Relaxed structures: Fd-3m MgSc2S4(110) on I-42d CuGaS2(110)

1 cell of MgSc2S4(110) on 2 of CuGaS2(110), with [1-10] along [1-10]; the film is strained by −0.2% and −1.6% in the plane and +0.9% along its normal. The learned potential PET-MAD placed the film on the substrate, for up to three pairs of terminations. DFT then relaxed up to 6 Å on each side of the interface, with the rest of the substrate held and the rest of the film rigid, and the same atoms of each slab alone.

The interface (24 Cu, 24 Ga, 10 Mg, 88 S and 20 Sc atoms), relaxed in r2SCAN+rVV10:
166
Lattice="4.3727 6.0972 0 -8.5019 6.0972 0 0 0 56" pbc="T T F"
S -3.189 2.337 7.059
S -5.254 8.434 7.059
S -7.486 5.406 7.383
S -1.048 5.406 7.383
Cu -1.369 3.237 7.912
Ga -5.573 6.471 7.904
Ga 0.864 6.471 7.904
Cu -3.434 9.334 7.912
Cu -6.149 8.968 9.08
Cu 0.289 8.968 9.08
S 0.088 2.283 9.291
S -4.242 5.25 9.258
S 2.195 5.25 9.258
Ga -2.126 6.092 9.256
Ga 4.312 6.092 9.256
S -1.976 8.38 9.291
S -3.174 2.287 11.125
Ga -1.013 3.061 11.135
S -7.455 5.346 11.142
S -1.018 5.346 11.142
Cu -5.294 6.093 11.12
Cu 1.143 6.093 11.12
S -5.239 8.384 11.125
Ga -3.078 9.158 11.135
Cu 0 0 13.011
S 0.029 2.285 13.013
Ga -4.251 3.049 13.011
Ga 2.186 3.049 13.011
S -4.22 5.337 13.009
S 2.218 5.337 13.009
Cu -2.065 6.097 13.011
S -2.035 8.382 13.013
S -3.187 2.288 14.889
Cu -1.032 3.049 14.887
S -1.003 5.334 14.885
Ga -5.283 6.097 14.887
Ga 1.154 6.097 14.887
S -5.252 8.385 14.889
Cu -3.097 9.146 14.887
S -3.067 11.431 14.885
Ga 0 0 16.762
S 0.031 2.288 16.761
Cu -4.251 3.049 16.762
Cu 2.186 3.049 16.762
S -4.221 5.334 16.764
S 2.216 5.334 16.764
Ga -2.065 6.097 16.762
S -2.033 8.385 16.761
Ga -1.032 3.049 18.638
S -7.438 5.337 18.64
S -1.001 5.337 18.64
Cu -5.283 6.097 18.638
Cu 1.154 6.097 18.638
S -5.254 8.382 18.637
S 1.183 8.382 18.637
Ga -3.097 9.146 18.638
Cu 0 0 20.514
S 0.029 2.285 20.516
Ga -4.251 3.049 20.514
Ga 2.186 3.049 20.514
S -4.22 5.337 20.512
S 2.218 5.337 20.512
Cu -2.065 6.097 20.514
S -2.035 8.382 20.516
S -3.187 2.288 22.392
Cu -1.032 3.049 22.39
S -1.003 5.334 22.388
Ga -5.283 6.097 22.39
Ga 1.154 6.097 22.39
S -5.252 8.385 22.392
Cu -3.097 9.146 22.39
S -3.067 11.431 22.388
S 0.021 2.278 24.249
Ga -2.058 6.135 24.247
S -4.205 5.324 24.254
S 2.232 5.312 24.263
Ga -8.493 6.091 24.28
S -2.064 8.421 24.285
Cu -6.325 9.121 24.276
Cu 0.107 9.134 24.272
Ga -1.107 3.015 26.108
S -0.935 5.314 26.067
Cu -5.312 6.083 26.105
S 1.17 8.211 26.084
S -7.46 5.377 26.199
S -5.276 8.366 26.174
Ga -3.136 9.188 26.179
Cu 1.325 5.887 26.337
Ga 1.871 3.525 27.499
Cu -2.298 6.288 27.525
S -4.192 5.217 27.886
Ga 0.116 9.032 27.905
S -0.059 2.488 28.018
Cu 0.014 0.194 28.077
S -2.112 8.429 28.073
S 2.292 5.466 28.35
S -7.029 6.359 29.971
S 0.571 8.611 30.102
Sc -5.01 4.911 30.196
S 0.506 3.519 31.541
Mg -1.385 7.477 31.514
Mg -1.741 2.622 31.605
S -3.857 6.556 31.619
S 2.57 6.343 31.698
Sc -6.163 8.004 31.744
Sc -3.81 11.35 31.94
S -1.857 9.775 32.008
S -4.988 9.573 33.348
Sc 1.425 4.992 33.41
S -0.603 6.548 33.64
S -6.953 6.602 33.61
S -2.83 3.553 33.661
Sc -4.85 5.067 33.669
Sc -1.682 5.042 35.448
S 2.455 6.442 35.409
Sc 0.505 8.072 35.436
Mg -3.823 8.902 35.405
S 0.442 3.671 35.45
S -3.826 6.467 35.493
S -1.513 9.696 35.48
Mg 0.285 1.284 35.563
S -2.836 3.559 37.222
S -0.554 6.533 37.218
Sc -4.917 5.045 37.347
Sc 1.52 5.043 37.341
S -6.991 6.532 37.47
S -4.902 9.658 37.466
Mg -1.736 2.757 39.241
S 0.545 3.585 39.24
S 2.591 6.427 39.24
S -3.935 6.504 39.241
Mg -1.653 7.328 39.242
Sc -5.944 8.096 39.241
S -1.618 9.759 39.24
Sc -3.765 11.144 39.241
S -6.991 6.533 41.011
S -4.901 9.656 41.016
Sc -4.918 5.043 41.134
Sc 1.52 5.045 41.14
S -2.838 3.56 41.259
S -0.553 6.532 41.263
Mg 0.411 1.231 43.035
S 0.447 3.662 43.034
Sc -1.7 5.047 43.034
S -3.846 6.427 43.033
S 2.502 6.504 43.034
Sc 0.493 8.096 43.034
Mg -3.8 8.855 43.034
S -1.519 9.682 43.034
S -2.818 3.542 44.829
S -0.525 6.517 44.772
Sc -4.852 4.994 44.865
Sc 1.544 5.028 45.038
S -6.944 6.5 44.964
S -4.874 9.631 45.166
Mg -1.73 7.373 46.564
Sc -6.179 8.047 46.73
Sc -3.793 11.376 46.731
S 0.531 3.572 46.83
S 2.598 6.456 46.831
S -3.954 6.612 46.771
S -1.72 9.726 46.777
Mg -1.781 2.797 47.086
Sc -4.817 4.975 48.395
S -6.885 6.456 48.574
S -2.986 3.673 48.964

The strained slab of Fd-3m MgSc2S4(110) alone (10 Mg, 40 S and 20 Sc atoms), relaxed in r2SCAN+rVV10:
70
Lattice="4.3727 6.0972 0 -8.5019 6.0972 0 0 0 32" pbc="T T F"
S -6.966 6.28 6.497
S 0.415 8.686 6.499
Sc -5.029 4.769 6.866
Mg -1.969 2.558 8.061
S 0.382 3.375 8.118
S 2.465 6.249 8.086
S -3.828 6.501 8.128
Mg -1.22 7.55 8.05
Sc -6.178 7.968 8.239
Sc -3.852 11.398 8.461
S -1.925 9.777 8.642
S -5.014 9.569 9.841
Sc 1.368 4.941 9.887
S -6.965 6.61 10.146
S -2.852 3.549 10.208
Sc -4.855 5.089 10.245
S -0.611 6.542 10.18
S 2.443 6.415 11.902
Mg -3.846 8.924 11.914
S 0.434 3.665 11.987
Sc -1.684 5.033 11.986
S -3.82 6.484 12.042
Sc 0.507 8.065 11.969
S -1.522 9.693 12.032
Mg 0.263 1.278 12.097
S -0.556 6.533 13.749
S -2.838 3.559 13.754
Sc -4.919 5.045 13.879
Sc 1.518 5.043 13.873
S -6.992 6.532 14.001
S -4.904 9.657 13.997
Mg -1.737 2.757 15.773
S 0.544 3.584 15.772
S 2.589 6.426 15.771
S -3.937 6.503 15.772
Mg -1.655 7.327 15.773
Sc -5.946 8.096 15.773
S -1.619 9.759 15.772
Sc -3.766 11.144 15.773
S -6.993 6.533 17.543
S -4.903 9.656 17.547
Sc -4.919 5.043 17.666
Sc 1.519 5.045 17.672
S -2.839 3.56 17.79
S -0.555 6.532 17.794
Mg 0.41 1.23 19.567
S 0.445 3.661 19.565
Sc -1.702 5.046 19.566
S -3.848 6.426 19.565
S 2.501 6.503 19.566
Sc 0.492 8.096 19.566
Mg -3.802 8.854 19.566
S -1.521 9.682 19.565
S -0.526 6.516 21.304
S -2.82 3.541 21.361
Sc -4.854 4.993 21.397
S -6.946 6.499 21.495
Sc 1.543 5.028 21.569
S -4.876 9.63 21.697
Mg -1.732 7.373 23.096
S -3.955 6.612 23.302
Sc -6.181 8.047 23.262
S -1.722 9.726 23.308
Sc -3.795 11.375 23.262
S 0.529 3.571 23.361
S 2.596 6.456 23.362
Mg -1.782 2.796 23.617
Sc -4.819 4.975 24.927
S -6.887 6.456 25.105
S -2.988 3.673 25.496
